Relaxed structures from a DFT study of these cases:
- the B-N pair (interstitial B and interstitial N) in Cu (Fm-3m); 108-site supercell
- interstitial B in Cu (Fm-3m); 108-site supercell
- interstitial N in Cu (Fm-3m); 108-site supercell

They can include metastable forms, forms that only their symmetry keeps from distorting, and reference structures, such as a clean host or a free molecule. Many lattices were held, and may come from another functional. Learned potentials proposed many of the starting structures, and made any amorphous part.

A supercell with interstitial B and interstitial N (1 B, 108 Cu and 1 N atoms), relaxed in r2SCAN:
110
Lattice="0 0 10.7158 10.7158 0 0 0 10.7158 0" pbc="T T T"
Cu 6.969 3.572 0.004
Cu 2.052 3.572 1.714
Cu 0 1.624 1.786
Cu 3.619 1.732 1.793
Cu 7.107 1.747 1.817
Cu 5.322 3.572 1.812
Cu 3.619 5.412 1.793
Cu 7.107 5.397 1.817
Cu 0 5.519 1.786
Cu 1.817 7.177 1.791
Cu 5.358 7.17 1.801
Cu 8.903 7.196 1.805
Cu 0.011 8.93 1.797
Cu 3.587 8.93 1.798
Cu 7.122 8.93 1.805
Cu 1.817 10.683 1.791
Cu 5.358 10.69 1.801
Cu 8.903 10.664 1.805
Cu 8.869 3.572 1.893
B 0.168 3.572 1.954
Cu 8.911 1.75 3.615
Cu 1.774 1.808 3.56
Cu 5.354 1.766 3.595
Cu 3.599 3.572 3.603
Cu 7.111 3.572 3.615
Cu 1.774 5.336 3.56
Cu 5.354 5.378 3.595
Cu 8.911 5.394 3.615
Cu 3.565 7.146 3.582
Cu 0.005 7.177 3.603
Cu 7.132 7.163 3.593
Cu 1.799 8.93 3.585
Cu 5.344 8.93 3.592
Cu 8.921 8.93 3.597
Cu 0.005 10.683 3.603
Cu 3.565 10.714 3.582
Cu 7.132 10.696 3.593
Cu 10.644 3.572 3.838
Cu 0.007 1.732 5.405
Cu 3.566 1.778 5.352
Cu 7.122 1.761 5.369
Cu 1.817 3.572 5.385
Cu 5.345 3.572 5.367
Cu 8.867 3.572 5.442
Cu 0.007 5.412 5.405
Cu 3.566 5.366 5.352
Cu 7.122 5.383 5.369
Cu 1.796 7.146 5.351
Cu 5.341 7.157 5.359
Cu 8.924 7.167 5.369
Cu 0.012 8.93 5.373
Cu 3.567 8.93 5.353
Cu 7.128 8.93 5.366
Cu 1.796 10.714 5.351
Cu 5.341 10.703 5.359
Cu 8.924 10.692 5.369
Cu 8.917 1.74 7.127
Cu 1.809 1.766 7.14
Cu 5.342 1.765 7.128
Cu 0.026 3.572 7.108
Cu 3.581 3.572 7.131
Cu 7.096 3.572 7.128
Cu 1.809 5.378 7.14
Cu 5.342 5.378 7.128
Cu 8.917 5.404 7.127
Cu 0.015 7.17 7.144
Cu 3.573 7.157 7.127
Cu 7.127 7.165 7.135
Cu 1.806 8.93 7.13
Cu 5.343 8.93 7.129
Cu 8.925 8.93 7.135
Cu 0.015 10.69 7.144
Cu 3.573 10.703 7.127
Cu 7.127 10.694 7.135
Cu 8.934 3.572 8.755
Cu 0.031 1.747 8.893
Cu 7.112 1.75 8.898
Cu 3.583 1.761 8.908
Cu 1.829 3.572 8.897
Cu 5.342 3.572 8.882
Cu 0.031 5.397 8.893
Cu 3.583 5.383 8.908
Cu 7.112 5.394 8.898
Cu 1.807 7.163 8.918
Cu 5.349 7.165 8.913
Cu 8.926 7.179 8.904
Cu 0.019 8.93 8.908
Cu 3.58 8.93 8.914
Cu 7.125 8.93 8.911
Cu 1.807 10.696 8.918
Cu 5.349 10.694 8.913
Cu 8.926 10.681 8.904
N 8.855 3.572 10.641
Cu 1.829 1.75 10.697
Cu 5.341 1.74 10.703
Cu 8.917 1.65 10.703
Cu 0.107 3.572 10.655
Cu 3.656 3.572 10.653
Cu 1.829 5.394 10.697
Cu 5.341 5.404 10.703
Cu 8.917 5.494 10.703
Cu 0.019 7.196 10.689
Cu 3.583 7.167 10.71
Cu 7.118 7.179 10.712
Cu 1.811 8.93 10.707
Cu 5.349 8.93 10.711
Cu 8.919 8.93 10.705
Cu 0.019 10.664 10.689
Cu 3.583 10.692 10.71
Cu 7.118 10.681 10.712

A supercell with interstitial B and interstitial N (1 B, 108 Cu and 1 N atoms), relaxed in r2SCAN:
110
Lattice="0 0 10.7158 10.7158 0 0 0 10.7158 0" pbc="T T T"
Cu 5.358 -0.001 1.786
Cu 0 1.467 1.786
Cu 3.613 1.77 1.786
Cu 7.103 1.77 1.786
B 0 3.374 1.786
Cu 1.946 3.575 1.786
Cu 5.358 3.567 1.786
Cu 8.77 3.575 1.786
Cu 0 5.319 1.786
Cu 3.628 5.369 1.786
Cu 7.088 5.369 1.786
N 0 7.224 1.786
Cu 1.918 7.162 1.786
Cu 5.358 7.152 1.786
Cu 8.797 7.162 1.786
Cu 3.622 8.935 1.786
Cu 7.094 8.935 1.786
Cu 0 9.128 1.786
Cu 1.884 10.686 1.786
Cu 8.832 10.686 1.786
Cu 3.593 0.008 3.592
Cu 7.123 0.008 3.592
Cu 1.795 1.779 3.581
Cu 5.358 1.781 3.59
Cu 8.921 1.779 3.581
Cu 3.606 3.567 3.603
Cu 7.11 3.567 3.603
Cu 1.827 5.351 3.613
Cu 5.358 5.358 3.599
Cu 8.888 5.351 3.613
Cu 3.603 7.149 3.6
Cu 7.113 7.149 3.6
Cu 5.358 8.942 3.597
Cu 1.829 8.95 3.615
Cu 8.886 8.95 3.615
Cu 0 3.575 3.732
Cu 0 7.162 3.704
Cu 0 10.686 3.67
Cu 1.806 0.008 5.379
Cu 5.358 0.009 5.373
Cu 8.91 0.008 5.379
Cu 0 1.77 5.399
Cu 3.58 1.786 5.366
Cu 7.136 1.786 5.366
Cu 1.817 3.567 5.392
Cu 5.358 3.565 5.377
Cu 8.899 3.567 5.392
Cu 0 5.369 5.414
Cu 3.591 5.358 5.377
Cu 7.125 5.358 5.377
Cu 1.814 7.149 5.389
Cu 8.902 7.149 5.389
Cu 5.358 7.15 5.374
Cu 0 8.935 5.408
Cu 3.591 8.938 5.377
Cu 7.125 8.938 5.377
Cu 0 -0.001 7.144
Cu 3.587 0.009 7.144
Cu 7.128 0.009 7.144
Cu 1.804 1.781 7.144
Cu 5.358 1.782 7.144
Cu 8.911 1.781 7.144
Cu 0 3.567 7.144
Cu 3.592 3.565 7.144
Cu 7.124 3.565 7.144
Cu 1.813 5.358 7.144
Cu 5.358 5.36 7.144
Cu 8.903 5.358 7.144
Cu 0 7.152 7.144
Cu 3.588 7.15 7.144
Cu 7.128 7.15 7.144
Cu 1.811 8.942 7.144
Cu 5.358 8.941 7.144
Cu 8.904 8.942 7.144
Cu 1.806 0.008 8.909
Cu 5.358 0.009 8.914
Cu 8.91 0.008 8.909
Cu 0 1.77 8.889
Cu 3.58 1.786 8.922
Cu 7.136 1.786 8.922
Cu 1.817 3.567 8.896
Cu 5.358 3.565 8.91
Cu 8.899 3.567 8.896
Cu 0 5.369 8.874
Cu 3.591 5.358 8.911
Cu 7.125 5.358 8.911
Cu 1.814 7.149 8.899
Cu 8.902 7.149 8.899
Cu 5.358 7.15 8.914
Cu 0 8.935 8.88
Cu 3.591 8.938 8.911
Cu 7.125 8.938 8.911
Cu 0 3.575 10.556
Cu 0 7.162 10.583
Cu 0 10.686 10.618
Cu 3.593 0.008 10.696
Cu 7.123 0.008 10.696
Cu 1.795 1.779 10.707
Cu 5.358 1.781 10.697
Cu 8.921 1.779 10.707
Cu 3.606 3.567 10.685
Cu 7.11 3.567 10.685
Cu 1.827 5.351 10.674
Cu 5.358 5.358 10.689
Cu 8.888 5.351 10.674
Cu 3.603 7.149 10.688
Cu 7.113 7.149 10.688
Cu 5.358 8.942 10.69
Cu 1.829 8.95 10.672
Cu 8.886 8.95 10.672

A supercell with interstitial B and interstitial N (1 B, 108 Cu and 1 N atoms), relaxed in r2SCAN:
110
Lattice="0 0 10.7158 10.7158 0 0 0 10.7158 0" pbc="T T T"
Cu 1.815 10.68 1.654
Cu 10.681 1.632 1.751
Cu 3.631 1.785 1.758
Cu 7.117 1.773 1.773
B 0.015 3.569 1.801
Cu 1.956 3.608 1.759
Cu 5.372 3.583 1.778
Cu 8.784 3.582 1.782
Cu 3.622 5.39 1.77
Cu 7.118 5.383 1.78
Cu 10.704 5.511 1.774
Cu 1.814 7.149 1.763
Cu 5.37 7.149 1.777
Cu 8.892 7.165 1.777
Cu 3.611 8.904 1.755
Cu 7.127 8.917 1.771
Cu 10.687 8.903 1.757
Cu 5.382 10.702 1.765
Cu 8.877 10.681 1.767
N 1.784 0.005 3.57
Cu 5.384 1.795 3.585
Cu 8.896 1.796 3.587
Cu 1.789 1.923 3.575
Cu 3.624 3.599 3.598
Cu 7.119 3.582 3.597
Cu 1.799 5.372 3.585
Cu 5.371 5.37 3.585
Cu 8.908 5.37 3.585
Cu 3.599 7.126 3.579
Cu 7.137 7.138 3.579
Cu 10.693 7.149 3.6
Cu 1.796 8.805 3.582
Cu 5.382 8.909 3.58
Cu 8.888 8.907 3.586
Cu 3.7 10.708 3.575
Cu 7.136 10.71 3.579
Cu 10.584 10.68 3.601
Cu 10.689 3.608 3.742
Cu 3.6 1.805 5.386
Cu 7.138 1.793 5.378
Cu 10.688 1.785 5.417
Cu 1.812 3.599 5.41
Cu 5.368 3.581 5.379
Cu 8.892 3.582 5.402
Cu 3.592 5.365 5.378
Cu 7.138 5.363 5.372
Cu 10.7 5.39 5.408
Cu 1.793 7.126 5.385
Cu 5.366 7.14 5.37
Cu 8.909 7.139 5.374
Cu 3.6 8.906 5.386
Cu 7.134 8.917 5.377
Cu 10.685 8.904 5.397
Cu 5.379 10.711 5.382
Cu 8.894 10.71 5.386
Cu 1.789 10.708 5.486
Cu 1.799 1.795 7.17
Cu 5.366 1.784 7.152
Cu 8.907 1.781 7.157
Cu 3.593 3.581 7.154
Cu 7.13 3.579 7.155
Cu 10.708 3.583 7.158
Cu 1.799 5.37 7.157
Cu 5.365 5.366 7.151
Cu 8.909 5.37 7.156
Cu 3.584 7.14 7.152
Cu 7.136 7.141 7.151
Cu 10.707 7.149 7.156
Cu 1.794 8.909 7.168
Cu 5.365 8.923 7.151
Cu 8.907 8.923 7.154
Cu 3.596 10.711 7.165
Cu 7.135 10.71 7.154
Cu 10.695 10.702 7.168
Cu 3.592 1.793 8.924
Cu 7.138 1.785 8.924
Cu 10.703 1.773 8.903
Cu 1.811 3.582 8.905
Cu 5.369 3.579 8.916
Cu 8.9 3.579 8.906
Cu 3.586 5.363 8.924
Cu 7.139 5.363 8.925
Cu 10.71 5.383 8.904
Cu 1.793 7.138 8.923
Cu 5.365 7.141 8.922
Cu 8.914 7.142 8.924
Cu 3.591 8.917 8.92
Cu 7.136 8.923 8.922
Cu 10.701 8.917 8.913
Cu 1.793 10.71 8.922
Cu 5.368 10.71 8.921
Cu 8.912 10.71 8.923
Cu 10.712 3.582 10.569
Cu 1.801 1.796 10.682
Cu 5.371 1.781 10.693
Cu 8.908 1.78 10.694
Cu 3.616 3.582 10.677
Cu 7.12 3.579 10.686
Cu 1.799 5.37 10.694
Cu 5.37 5.37 10.695
Cu 8.913 5.368 10.699
Cu 3.588 7.139 10.695
Cu 7.138 7.142 10.7
Cu 10.706 7.165 10.678
Cu 1.8 8.907 10.674
Cu 5.368 8.923 10.693
Cu 8.905 8.923 10.691
Cu 3.6 10.71 10.68
Cu 7.137 10.71 10.698
Cu 10.697 10.681 10.663

A supercell with interstitial B and interstitial N (1 B, 108 Cu and 1 N atoms), relaxed in r2SCAN:
110
Lattice="0 0 10.7158 10.7158 0 0 0 10.7158 0" pbc="T T T"
Cu 2.146 3.419 1.633
Cu 10.563 5.718 1.633
Cu 3.673 1.68 1.78
Cu 10.695 1.679 1.765
Cu 7.117 1.76 1.778
Cu 5.354 3.563 1.777
Cu 8.823 3.551 1.765
Cu 3.639 5.395 1.764
Cu 7.126 5.371 1.777
Cu 1.823 7.211 1.764
Cu 5.373 7.166 1.779
Cu 8.823 7.245 1.78
Cu 3.594 8.945 1.779
Cu 10.706 8.926 1.777
Cu 7.113 8.954 1.78
Cu 1.799 10.698 1.777
Cu 5.382 10.685 1.78
Cu 8.903 10.689 1.778
B 0.097 3.669 1.883
N 0.887 4.459 2.673
Cu 1.811 1.728 3.597
Cu 8.875 1.732 3.598
Cu 5.373 1.759 3.59
Cu 3.639 3.55 3.609
Cu 7.126 3.563 3.585
Cu 5.356 5.369 3.583
Cu 8.871 5.383 3.597
Cu 3.624 7.196 3.583
Cu 7.118 7.161 3.587
Cu 10.694 7.211 3.609
Cu 1.797 8.928 3.583
Cu 5.369 8.941 3.584
Cu 8.903 8.945 3.59
Cu 3.589 10.69 3.587
Cu 7.129 10.701 3.583
Cu 10.707 10.698 3.585
Cu 1.939 5.511 3.725
Cu 10.563 3.419 3.932
Cu 3.582 1.772 5.368
Cu 7.122 1.763 5.378
Cu 1.823 3.55 5.425
Cu 5.373 3.565 5.38
Cu 3.624 5.369 5.41
Cu 7.118 5.373 5.375
Cu 10.694 5.395 5.425
Cu 1.797 7.196 5.41
Cu 5.366 7.161 5.375
Cu 8.916 7.154 5.368
Cu 3.589 8.938 5.375
Cu 7.134 8.93 5.37
Cu 10.709 8.945 5.38
Cu 1.801 10.69 5.375
Cu 5.358 10.706 5.37
Cu 8.907 10.694 5.378
Cu 10.71 1.68 5.459
Cu 8.823 3.566 5.459
Cu 5.357 1.768 7.143
Cu 10.706 3.563 7.14
Cu 1.797 5.369 7.142
Cu 7.134 7.156 7.144
Cu 5.361 8.933 7.147
Cu 8.911 8.929 7.143
Cu 3.585 10.706 7.144
Cu 7.13 10.702 7.148
Cu 1.804 1.759 7.159
Cu 8.901 1.757 7.161
Cu 3.594 3.565 7.159
Cu 7.113 3.566 7.168
Cu 5.369 5.37 7.155
Cu 8.903 5.376 7.159
Cu 3.589 7.161 7.152
Cu 10.709 7.166 7.159
Cu 1.798 8.941 7.155
Cu 10.71 10.685 7.168
Cu 3.592 1.763 8.908
Cu 7.133 1.768 8.919
Cu 10.708 1.76 8.903
Cu 1.799 3.563 8.912
Cu 5.382 3.566 8.899
Cu 8.903 3.564 8.903
Cu 3.589 5.373 8.904
Cu 7.129 5.369 8.915
Cu 10.707 5.371 8.912
Cu 1.801 7.161 8.904
Cu 5.358 7.156 8.92
Cu 8.907 7.164 8.908
Cu 3.585 8.93 8.92
Cu 7.13 8.934 8.916
Cu 10.71 8.954 8.899
Cu 1.797 10.701 8.915
Cu 5.362 10.702 8.916
Cu 8.912 10.705 8.919
Cu 3.673 3.566 10.609
Cu 10.695 3.551 10.609
Cu 10.71 7.245 10.609
Cu 1.812 1.732 10.661
Cu 5.375 1.757 10.687
Cu 8.897 1.753 10.683
Cu 7.117 3.564 10.689
Cu 1.811 5.383 10.657
Cu 5.373 5.376 10.689
Cu 8.875 5.383 10.661
Cu 3.582 7.154 10.702
Cu 7.122 7.164 10.693
Cu 1.804 8.945 10.689
Cu 5.357 8.929 10.697
Cu 8.901 8.947 10.687
Cu 3.592 10.694 10.693
Cu 7.133 10.705 10.698
Cu 10.708 10.689 10.689

A supercell with interstitial B and interstitial N (1 B, 108 Cu and 1 N atoms), relaxed in r2SCAN:
110
Lattice="0 0 10.7158 10.7158 0 0 0 10.7158 0" pbc="T T T"
Cu 0 0.016 0.008
Cu 0 3.617 0.048
Cu 0 5.794 1.406
Cu 1.961 3.521 1.735
Cu 8.755 3.521 1.735
Cu 1.781 0.006 1.784
Cu 8.935 0.006 1.784
Cu 3.616 1.744 1.782
Cu 7.1 1.744 1.782
Cu 0 1.834 1.831
Cu 5.358 3.561 1.776
Cu 3.625 5.378 1.762
Cu 7.091 5.378 1.762
Cu 1.883 7.23 1.75
Cu 5.358 7.173 1.773
Cu 8.833 7.23 1.75
Cu 0 8.919 1.763
Cu 3.598 8.966 1.777
Cu 7.118 8.966 1.777
Cu 5.358 10.705 1.782
B 0 3.932 2.146
N 0 4.952 3.166
Cu 0 0.014 3.58
Cu 1.871 1.726 3.605
Cu 8.845 1.726 3.605
Cu 5.358 1.752 3.589
Cu 3.625 3.548 3.592
Cu 7.091 3.548 3.592
Cu 1.897 5.365 3.579
Cu 5.358 5.364 3.578
Cu 8.819 5.365 3.579
Cu 0 7.184 3.555
Cu 3.592 7.158 3.574
Cu 7.124 7.158 3.574
Cu 1.793 8.934 3.572
Cu 5.358 8.923 3.578
Cu 8.923 8.934 3.572
Cu 3.594 10.683 3.581
Cu 7.122 10.683 3.581
Cu 0 3.192 4.008
Cu 3.604 1.756 5.386
Cu 7.112 1.756 5.386
Cu 1.883 3.536 5.444
Cu 8.833 3.536 5.444
Cu 5.358 3.559 5.387
Cu 0 5.341 5.398
Cu 3.592 5.36 5.372
Cu 7.124 5.36 5.372
Cu 1.789 7.148 5.363
Cu 5.358 7.15 5.364
Cu 8.927 7.148 5.363
Cu 0 8.932 5.362
Cu 3.582 8.918 5.363
Cu 7.134 8.918 5.363
Cu 1.82 10.679 5.38
Cu 5.358 10.693 5.372
Cu 8.896 10.679 5.38
Cu 0 1.59 5.541
Cu 0 3.549 7.133
Cu 1.793 5.358 7.148
Cu 5.358 5.364 7.137
Cu 8.923 5.358 7.148
Cu 0 7.148 7.146
Cu 3.582 7.149 7.132
Cu 7.134 7.149 7.132
Cu 1.804 8.928 7.142
Cu 5.358 8.928 7.142
Cu 8.912 8.928 7.142
Cu 1.818 1.758 7.184
Cu 5.358 1.767 7.161
Cu 8.898 1.758 7.184
Cu 3.598 3.563 7.18
Cu 7.118 3.563 7.18
Cu 0 10.666 7.199
Cu 3.587 10.702 7.155
Cu 7.128 10.702 7.155
Cu 1.801 0.003 8.933
Cu 8.915 0.003 8.933
Cu 0 1.794 8.946
Cu 3.584 1.777 8.934
Cu 7.132 1.777 8.934
Cu 1.781 3.57 8.936
Cu 5.358 3.568 8.919
Cu 8.935 3.57 8.936
Cu 0 5.366 8.943
Cu 3.594 5.367 8.897
Cu 7.122 5.367 8.897
Cu 1.82 7.166 8.893
Cu 5.358 7.158 8.907
Cu 8.896 7.166 8.893
Cu 3.587 8.941 8.916
Cu 7.128 8.941 8.916
Cu 0 8.985 8.88
Cu 5.358 10.711 8.925
Cu 0 7.327 10.52
Cu 3.584 0.005 10.707
Cu 7.132 0.005 10.707
Cu 1.802 1.77 10.7
Cu 5.358 1.771 10.701
Cu 8.914 1.77 10.7
Cu 3.616 3.568 10.673
Cu 7.1 3.568 10.673
Cu 1.871 5.391 10.655
Cu 5.358 5.375 10.682
Cu 8.845 5.391 10.655
Cu 3.604 7.172 10.686
Cu 7.112 7.172 10.686
Cu 5.358 8.947 10.697
Cu 1.818 8.97 10.688
Cu 8.898 8.97 10.688
